Relaxed point defects in Zr2CN (R-3m)

Each is one defect in a periodic cell, named by the atoms that it adds and removes. Nearby atoms may have rearranged, and its site needn't be the most stable one. Unless it was free, the lattice is the bulk crystal's, which may come from another functional.

Pb in place of one Zr atom (C16N16PbZr31), relaxed in r2SCAN:
64
Lattice="6.576 -3.7966 -5.3725 0 7.5933 -5.3725 6.576 3.7966 5.3725" pbc="T T T"
C 6.576 3.797 -10.73
N 6.576 0.006 -8.056
N 3.293 5.692 -8.056
N 9.859 5.692 -8.056
Zr 6.576 -1.902 -6.698
Pb 6.576 3.797 -6.667
Zr 1.641 6.646 -6.698
Zr 11.511 6.646 -6.698
C 3.289 1.899 -5.372
C 9.863 1.899 -5.372
C 6.576 7.592 -5.372
C 6.576 1.832 -5.321
C 4.875 4.779 -5.321
C 8.277 4.779 -5.321
Zr 6.576 0.008 -4.047
Zr 4.918 2.839 -4.024
Zr 8.234 2.839 -4.024
Zr 3.295 5.691 -4.047
Zr 6.576 5.711 -4.024
Zr 9.857 5.691 -4.047
N 6.576 -1.719 -2.773
N 1.799 6.555 -2.773
N 11.353 6.555 -2.773
N 4.924 0.957 -2.681
N 8.228 0.957 -2.681
N 3.291 3.786 -2.681
N 6.576 3.797 -2.691
N 9.861 3.786 -2.681
N 4.942 6.647 -2.681
N 8.21 6.647 -2.681
Zr 4.928 -0.926 -1.337
Zr 8.224 -0.926 -1.337
Zr 3.288 1.898 -1.331
Zr 6.576 1.903 -1.325
Zr 9.864 1.898 -1.331
Zr 1.662 4.731 -1.337
Zr 4.936 4.743 -1.325
Zr 8.216 4.743 -1.325
Zr 11.49 4.731 -1.337
Zr 3.31 7.586 -1.337
Zr 6.576 7.593 -1.331
Zr 9.842 7.586 -1.337
C 3.289 0.006 -0.002
C 9.863 0.006 -0.002
C 1.65 2.845 -0.002
C 4.934 2.849 0.003
C 8.218 2.849 0.003
C 11.502 2.845 -0.002
C 6.576 5.692 0.003
C 4.937 8.539 -0.002
C 8.215 8.539 -0.002
Zr 1.645 0.95 1.33
Zr 4.931 0.954 1.33
Zr 8.221 0.954 1.33
Zr 11.506 0.95 1.33
Zr 3.291 3.793 1.33
Zr 6.576 3.797 1.334
Zr 9.861 3.793 1.33
Zr 4.936 6.643 1.33
Zr 8.216 6.643 1.33
Zr 6.576 9.49 1.33
N 6.576 1.901 2.686
N 4.934 4.744 2.686
N 8.218 4.744 2.686

Pb in place of one C atom (C15N16PbZr32), relaxed in r2SCAN:
64
Lattice="6.576 -3.7966 -5.3725 0 7.5933 -5.3725 6.576 3.7966 5.3725" pbc="T T T"
Zr 6.576 -1.695 -6.848
Zr 1.82 6.542 -6.848
Zr 11.332 6.542 -6.848
Zr 4.897 0.97 -6.676
Zr 8.255 0.97 -6.676
Zr 3.288 3.756 -6.676
Zr 6.576 3.797 -6.708
Zr 9.864 3.756 -6.676
Zr 4.967 6.664 -6.676
Zr 8.185 6.664 -6.676
C 4.917 -0.923 -5.373
C 3.288 1.898 -5.373
C 6.576 1.905 -5.366
C 1.659 4.72 -5.373
C 4.938 4.742 -5.366
C 8.214 4.742 -5.366
Zr 6.576 0.002 -4.046
Zr 4.945 2.855 -4.034
Zr 8.207 2.855 -4.034
Zr 3.289 5.694 -4.046
Zr 6.576 5.68 -4.034
Zr 9.862 5.694 -4.046
N 3.288 -1.898 -2.686
N 6.576 -1.867 -2.65
N 1.671 0.965 -2.722
N 4.938 0.96 -2.686
N 8.214 0.96 -2.686
N 11.481 0.965 -2.722
N 0 3.797 -2.686
N 3.301 3.797 -2.686
N 6.576 3.797 -2.686
N 9.851 3.797 -2.686
N 1.671 6.629 -2.65
N 4.938 6.633 -2.686
N 8.214 6.633 -2.686
N 11.481 6.629 -2.65
N 6.576 9.461 -2.722
Zr 3.289 1.899 -1.327
Zr 6.576 1.913 -1.339
Zr 9.862 1.899 -1.327
Zr 4.945 4.738 -1.339
Zr 8.207 4.738 -1.339
Zr 6.576 7.592 -1.327
Pb 0 0 0
C 3.318 0 0
C 6.576 0 0
C 9.834 0 0
C 1.659 2.873 0
C 4.938 2.851 -0.006
C 8.214 2.851 -0.006
C 3.288 5.695 0
C 6.576 5.688 -0.006
C 4.917 8.517 0
Zr 4.967 0.929 1.303
Zr 8.185 0.929 1.303
Zr 3.288 3.837 1.303
Zr 6.576 3.797 1.335
Zr 9.864 3.837 1.303
Zr 4.897 6.623 1.303
Zr 8.255 6.623 1.303
Zr 1.82 1.051 1.475
Zr 11.332 1.051 1.475
Zr 6.576 9.288 1.475
N 3.288 1.898 2.686

Pb in place of one N atom (C16N15PbZr32), relaxed in r2SCAN:
64
Lattice="6.576 -3.7966 -5.3725 0 7.5933 -5.3725 6.576 3.7966 5.3725" pbc="T T T"
N 4.941 2.852 -8.071
N 8.211 2.852 -8.071
N 6.576 5.685 -8.071
Zr 6.576 -1.912 -6.693
Zr 4.964 0.932 -6.726
Zr 8.188 0.932 -6.726
Zr 3.289 3.832 -6.726
Zr 6.576 3.797 -6.694
Zr 9.863 3.832 -6.726
Zr 4.902 6.625 -6.726
Zr 8.25 6.625 -6.726
Zr 1.632 6.651 -6.693
Zr 11.519 6.651 -6.693
C 4.938 -0.96 -5.373
C 3.288 1.898 -5.373
C 6.576 1.876 -5.404
C 1.638 4.757 -5.373
C 4.913 4.757 -5.404
C 8.239 4.757 -5.404
Zr 4.767 2.752 -4.161
Zr 8.385 2.752 -4.161
Zr 6.576 5.885 -4.161
Zr 6.576 0.007 -4.044
Zr 3.294 5.691 -4.044
Zr 9.858 5.691 -4.044
N 3.288 -1.898 -2.686
N 4.901 0.896 -2.686
N 8.251 0.896 -2.686
N 0 3.797 -2.686
N 3.227 3.797 -2.686
Pb 6.576 3.797 -2.686
N 9.925 3.797 -2.686
N 4.901 6.697 -2.686
N 8.251 6.697 -2.686
Zr 3.294 1.902 -1.328
Zr 9.858 1.902 -1.328
Zr 6.576 7.586 -1.328
Zr 6.576 1.708 -1.211
Zr 4.767 4.841 -1.211
Zr 8.385 4.841 -1.211
C 0 0 0
C 3.276 0 0
C 6.576 0 0
C 9.876 0 0
C 1.638 2.837 0
C 4.913 2.836 0.032
C 8.239 2.836 0.032
C 3.288 5.695 0
C 6.576 5.717 0.032
C 4.938 8.553 0
Zr 1.632 0.943 1.321
Zr 11.519 0.943 1.321
Zr 6.576 3.797 1.321
Zr 6.576 9.505 1.321
Zr 4.902 0.968 1.354
Zr 8.25 0.968 1.354
Zr 3.289 3.761 1.354
Zr 9.863 3.761 1.354
Zr 4.964 6.661 1.354
Zr 8.188 6.661 1.354
N 3.288 1.898 2.686
N 6.576 1.908 2.698
N 4.941 4.741 2.698
N 8.211 4.741 2.698
